Relaxed crystal structures

Mo2N (C2/m), relaxed in r2SCAN:
{"group": "C2/m", "cell": {"a": 5.939, "b": 6.016, "c": 12.09, "beta": 90.07}, "sites": [["Mo", "4g", 0, 0.2426, 0], ["Mo", "4i", 0.2512, 0, 0.4953], ["Mo", "4i", 0.2697, 0, 0.8495], ["Mo", "4i", 0.2787, 0, 0.1684], ["Mo", "8j", 0.0013, 0.2471, 0.3534], ["N", "4i", 0.2503, 0, 0.6664], ["N", "8j", 0.0067, 0.2284, 0.1763]]}

Mo24N13 (Pm), relaxed in r2SCAN:
{"group": "Pm", "cell": {"a": 5.932, "b": 6.022, "c": 12.198, "beta": 89.86}, "sites": [["Mo", "2c", 0, 0.2424, 0], ["Mo", "2c", 0.4994, 0.2579, -0.0009], ["Mo", "1a", 0.256, 0, 0.5006], ["Mo", "1a", 0.7528, 0, 0.5056], ["Mo", "1b", 0.7558, 0.5, 0.4997], ["Mo", "1b", 0.253, 0.5, 0.5054], ["Mo", "1a", 0.2717, 0, 0.8519], ["Mo", "1a", 0.7292, 0, 0.1495], ["Mo", "1b", 0.7729, 0.5, 0.8503], ["Mo", "1b", 0.229, 0.5, 0.15], ["Mo", "1a", 0.2785, 0, 0.1556], ["Mo", "1a", 0.7235, 0, 0.8323], ["Mo", "1b", 0.7802, 0.5, 0.1792], ["Mo", "1b", 0.2232, 0.5, 0.8329], ["Mo", "2c", -0.0066, 0.2588, 0.3514], ["Mo", "2c", 0.5193, 0.2674, 0.3516], ["Mo", "2c", 1.0029, 0.2462, 0.6496], ["Mo", "2c", 0.5025, 0.2527, 0.6493], ["N", "1a", 0.2547, 0, 0.6725], ["N", "1a", 0.7506, 0, 0.3339], ["N", "1b", 0.7543, 0.5, 0.6706], ["N", "1b", 0.2532, 0.5, 0.334], ["N", "2c", 0.0032, 0.2295, 0.1743], ["N", "2c", 0.5065, 0.2736, 0.1736], ["N", "2c", 0.9953, 0.2282, 0.8252], ["N", "2c", 0.4953, 0.2712, 0.8246], ["N", "1a", 0.2583, 0, 0.3288]]}

Mo36N19 (Cm), relaxed in r2SCAN:
{"group": "Cm", "cell": {"a": 5.937, "b": 18.044, "c": 12.163, "beta": 89.96}, "sites": [["Mo", "4b", -0.0007, 0.0818, -0.0001], ["Mo", "4b", 0, 0.2521, 0], ["Mo", "4b", 0.0004, 0.4128, -0.0007], ["Mo", "2a", 0.2556, 0, 0.5004], ["Mo", "4b", 0.2536, 0.3328, 0.4977], ["Mo", "2a", 0.7525, 0, 0.5058], ["Mo", "4b", 0.751, 0.3339, 0.5051], ["Mo", "2a", 0.2725, 0, 0.852], ["Mo", "4b", 0.2723, 0.3329, 0.85], ["Mo", "2a", 0.7308, 0, 0.1495], ["Mo", "4b", 0.7312, 0.3328, 0.1503], ["Mo", "2a", 0.2784, 0, 0.1531], ["Mo", "4b", 0.2794, 0.3334, 0.1706], ["Mo", "2a", 0.7241, 0, 0.8309], ["Mo", "4b", 0.7237, 0.3333, 0.8318], ["Mo", "4b", 0.9939, 0.0854, 0.351], ["Mo", "4b", 0.004, 0.2507, 0.3541], ["Mo", "4b", 0.0163, 0.4115, 0.3526], ["Mo", "4b", 0.0022, 0.0821, 0.6491], ["Mo", "4b", 0.0003, 0.2512, 0.6482], ["Mo", "4b", 0.0014, 0.416, 0.6489], ["N", "2a", 0.2534, 0, 0.6726], ["N", "4b", 0.2529, 0.3332, 0.6685], ["N", "2a", 0.7498, 0, 0.3337], ["N", "4b", 0.7523, 0.3318, 0.3338], ["N", "4b", 0.0049, 0.0767, 0.1733], ["N", "4b", 0.0066, 0.2572, 0.1766], ["N", "4b", 0.0068, 0.4092, 0.1737], ["N", "4b", 0.9953, 0.0762, 0.8248], ["N", "4b", 0.9962, 0.2572, 0.8246], ["N", "4b", 0.9955, 0.4095, 0.8243], ["N", "2a", 0.2589, 0, 0.3274]]}

TaMo35N19 (Cm), relaxed in r2SCAN:
{"group": "Cm", "cell": {"a": 5.952, "b": 18.023, "c": 12.175, "beta": 90.03}, "sites": [["Mo", "4b", -0.0023, 0.084, 0.0019], ["Mo", "4b", -0.0007, 0.2517, -0.0001], ["Mo", "4b", 0.0042, 0.4121, 0.0014], ["Mo", "2a", 0.2554, 0, 0.5008], ["Mo", "4b", 0.2525, 0.3325, 0.4977], ["Mo", "2a", 0.7517, 0, 0.5062], ["Mo", "4b", 0.7505, 0.3338, 0.5053], ["Ta", "2a", 0.2593, 0, 0.8535], ["Mo", "4b", 0.2683, 0.334, 0.85], ["Mo", "2a", 0.7309, 0, 0.1504], ["Mo", "4b", 0.7316, 0.3328, 0.151], ["Mo", "2a", 0.2754, 0, 0.1531], ["Mo", "4b", 0.2767, 0.3336, 0.1688], ["Mo", "2a", 0.7344, 0, 0.8319], ["Mo", "4b", 0.7268, 0.3333, 0.8327], ["Mo", "4b", 0.9928, 0.0854, 0.3519], ["Mo", "4b", 0.0026, 0.2506, 0.3547], ["Mo", "4b", 0.0146, 0.4117, 0.3534], ["Mo", "4b", 0.0016, 0.0824, 0.6477], ["Mo", "4b", 0.0004, 0.2511, 0.6482], ["Mo", "4b", 0.0022, 0.4164, 0.6492], ["N", "2a", 0.2522, 0, 0.6726], ["N", "4b", 0.2527, 0.3332, 0.6684], ["N", "2a", 0.7488, 0, 0.3345], ["N", "4b", 0.7509, 0.3317, 0.3343], ["N", "4b", 0.0043, 0.077, 0.1744], ["N", "4b", 0.0055, 0.2568, 0.1768], ["N", "4b", 0.0057, 0.4095, 0.1754], ["N", "4b", 0.9952, 0.0783, 0.8236], ["N", "4b", 0.9962, 0.256, 0.8246], ["N", "4b", 0.9967, 0.4114, 0.8245], ["N", "2a", 0.2574, 0, 0.3274]]}

WMo35N19 (Cm), relaxed in r2SCAN:
{"group": "Cm", "cell": {"a": 5.937, "b": 18.05, "c": 12.165, "beta": 89.96}, "sites": [["Mo", "4b", -0.0007, 0.0817, -0.0001], ["Mo", "4b", -0.0003, 0.2521, 0], ["Mo", "4b", 0, 0.4128, -0.0007], ["W", "2a", 0.2555, 0, 0.5001], ["Mo", "4b", 0.2536, 0.3327, 0.4978], ["Mo", "2a", 0.7522, 0, 0.5053], ["Mo", "4b", 0.7509, 0.334, 0.5049], ["Mo", "2a", 0.2726, 0, 0.8518], ["Mo", "4b", 0.2725, 0.3328, 0.8501], ["Mo", "2a", 0.7305, 0, 0.1494], ["Mo", "4b", 0.7309, 0.3328, 0.1502], ["Mo", "2a", 0.2781, 0, 0.1531], ["Mo", "4b", 0.2792, 0.3334, 0.1703], ["Mo", "2a", 0.7239, 0, 0.8308], ["Mo", "4b", 0.7237, 0.3333, 0.8318], ["Mo", "4b", 0.993, 0.0856, 0.3509], ["Mo", "4b", 0.0037, 0.2508, 0.354], ["Mo", "4b", 0.0165, 0.4112, 0.3525], ["Mo", "4b", 0.0014, 0.0822, 0.6492], ["Mo", "4b", 0.0001, 0.2512, 0.6483], ["Mo", "4b", 0.0015, 0.4157, 0.6491], ["N", "2a", 0.2532, 0, 0.6722], ["N", "4b", 0.2529, 0.3332, 0.6686], ["N", "2a", 0.7494, 0, 0.3334], ["N", "4b", 0.7519, 0.3318, 0.3337], ["N", "4b", 0.0044, 0.0768, 0.1733], ["N", "4b", 0.0062, 0.2572, 0.1766], ["N", "4b", 0.0064, 0.4092, 0.1737], ["N", "4b", 0.9953, 0.0762, 0.8248], ["N", "4b", 0.9964, 0.2572, 0.8247], ["N", "4b", 0.9957, 0.4095, 0.8244], ["N", "2a", 0.2585, 0, 0.328]]}

WMo35N19 (Cm), relaxed in r2SCAN:
{"group": "Cm", "cell": {"a": 17.788, "b": 6.023, "c": 12.167, "beta": 89.93}, "sites": [["Mo", "4b", 0, 0.2433, 0], ["Mo", "4b", 0.3331, 0.241, 0.0004], ["Mo", "4b", 0.6674, 0.2403, 0.0001], ["W", "2a", 0.0853, 0, 0.5009], ["Mo", "2a", 0.4173, 0, 0.4973], ["Mo", "2a", 0.7521, 0, 0.499], ["Mo", "2a", 0.2502, 0, 0.5055], ["Mo", "2a", 0.5835, 0, 0.5061], ["Mo", "2a", 0.9181, 0, 0.5045], ["Mo", "2a", 0.0908, 0, 0.852], ["Mo", "2a", 0.4239, 0, 0.8504], ["Mo", "2a", 0.7586, 0, 0.8506], ["Mo", "2a", 0.244, 0, 0.1503], ["Mo", "2a", 0.5768, 0, 0.1505], ["Mo", "2a", 0.9092, 0, 0.1499], ["Mo", "2a", 0.0928, 0, 0.154], ["Mo", "2a", 0.4273, 0, 0.1735], ["Mo", "2a", 0.7594, 0, 0.1709], ["Mo", "2a", 0.2414, 0, 0.8315], ["Mo", "2a", 0.5747, 0, 0.832], ["Mo", "2a", 0.9081, 0, 0.8332], ["Mo", "4b", 0.9983, 0.2563, 0.352], ["Mo", "4b", 0.3346, 0.2467, 0.3534], ["Mo", "4b", 0.6722, 0.2329, 0.3534], ["Mo", "4b", 0.0004, 0.2468, 0.6491], ["Mo", "4b", 0.3339, 0.2465, 0.6489], ["Mo", "4b", 0.6675, 0.2476, 0.6498], ["N", "2a", 0.0844, 0, 0.6727], ["N", "2a", 0.4177, 0, 0.6684], ["N", "2a", 0.7513, 0, 0.6695], ["N", "2a", 0.2511, 0, 0.3343], ["N", "2a", 0.5837, 0, 0.3343], ["N", "2a", 0.9155, 0, 0.3331], ["N", "4b", 0.001, 0.229, 0.1739], ["N", "4b", 0.3355, 0.2281, 0.1766], ["N", "4b", 0.6688, 0.2284, 0.1746], ["N", "4b", 0.3322, 0.228, 0.825], ["N", "4b", 0.6656, 0.2287, 0.8252], ["N", "4b", 0.9987, 0.2289, 0.8249], ["N", "2a", 0.0857, 0, 0.3286]]}

Mo36N19 (Cm), relaxed in r2SCAN:
{"group": "Cm", "cell": {"a": 17.785, "b": 6.023, "c": 12.165, "beta": 89.93}, "sites": [["Mo", "4b", 0, 0.2435, 0], ["Mo", "4b", 0.3332, 0.2411, 0.0004], ["Mo", "4b", 0.6675, 0.24, 0.0001], ["Mo", "2a", 0.0854, 0, 0.5012], ["Mo", "2a", 0.4175, 0, 0.4972], ["Mo", "2a", 0.752, 0, 0.499], ["Mo", "2a", 0.2505, 0, 0.5057], ["Mo", "2a", 0.5836, 0, 0.5066], ["Mo", "2a", 0.918, 0, 0.5046], ["Mo", "2a", 0.0907, 0, 0.8522], ["Mo", "2a", 0.4239, 0, 0.8502], ["Mo", "2a", 0.7585, 0, 0.8505], ["Mo", "2a", 0.244, 0, 0.1504], ["Mo", "2a", 0.5769, 0, 0.1506], ["Mo", "2a", 0.9092, 0, 0.15], ["Mo", "2a", 0.0928, 0, 0.154], ["Mo", "2a", 0.4273, 0, 0.1737], ["Mo", "2a", 0.7593, 0, 0.1711], ["Mo", "2a", 0.2414, 0, 0.8317], ["Mo", "2a", 0.5746, 0, 0.832], ["Mo", "2a", 0.9081, 0, 0.8333], ["Mo", "4b", 0.9986, 0.2558, 0.3521], ["Mo", "4b", 0.3346, 0.2467, 0.3535], ["Mo", "4b", 0.6721, 0.2334, 0.3534], ["Mo", "4b", 0.0007, 0.2464, 0.6489], ["Mo", "4b", 0.334, 0.2468, 0.6488], ["Mo", "4b", 0.6674, 0.2483, 0.6497], ["N", "2a", 0.0845, 0, 0.6731], ["N", "2a", 0.4178, 0, 0.6683], ["N", "2a", 0.7512, 0, 0.6694], ["N", "2a", 0.2512, 0, 0.3344], ["N", "2a", 0.5838, 0, 0.3346], ["N", "2a", 0.9157, 0, 0.3332], ["N", "4b", 0.001, 0.229, 0.1739], ["N", "4b", 0.3356, 0.2282, 0.1767], ["N", "4b", 0.6688, 0.2284, 0.1746], ["N", "4b", 0.3321, 0.2281, 0.825], ["N", "4b", 0.6656, 0.2288, 0.8251], ["N", "4b", 0.9987, 0.2288, 0.8248], ["N", "2a", 0.0858, 0, 0.328]]}

Mo36N19 (C2/m), relaxed in r2SCAN:
{"group": "C2/m", "cell": {"a": 14.869, "b": 8.651, "c": 10.151, "beta": 90.19}, "sites": [["Mo", "4i", 0.8832, 0, 0.1089], ["Mo", "4i", 0.2245, 0, 0.1109], ["Mo", "4i", 0.5582, 0, 0.1122], ["Mo", "8j", 0.8905, 0.3343, 0.1109], ["Mo", "8j", 0.224, 0.3334, 0.1121], ["Mo", "8j", 0.5603, 0.3244, 0.1081], ["Mo", "4i", 0.8914, 0, 0.3852], ["Mo", "4i", 0.2247, 0, 0.3875], ["Mo", "4i", 0.5581, 0, 0.3882], ["Mo", "8j", 0.8919, 0.3328, 0.3873], ["Mo", "8j", 0.225, 0.3326, 0.3881], ["Mo", "8j", 0.558, 0.3338, 0.3852], ["N", "4i", 0.1144, 0, 0.2521], ["N", "4i", 0.4467, 0, 0.2508], ["N", "4i", 0.778, 0, 0.2524], ["N", "8j", 0.1137, 0.3346, 0.2513], ["N", "8j", 0.446, 0.3323, 0.2519], ["N", "8j", 0.78, 0.3334, 0.2504], ["N", "2a", 0, 0, 0]]}

Mo3N2 (P63/mcm), relaxed in r2SCAN:
{"group": "P6_3/mcm", "cell": {"a": 5.097, "c": 9.983}, "sites": [["Mo", "12k", 0.3481, 0, 0.1097], ["N", "6g", 0.6692, 0, 0.25], ["N", "2b", 0, 0, 0]]}
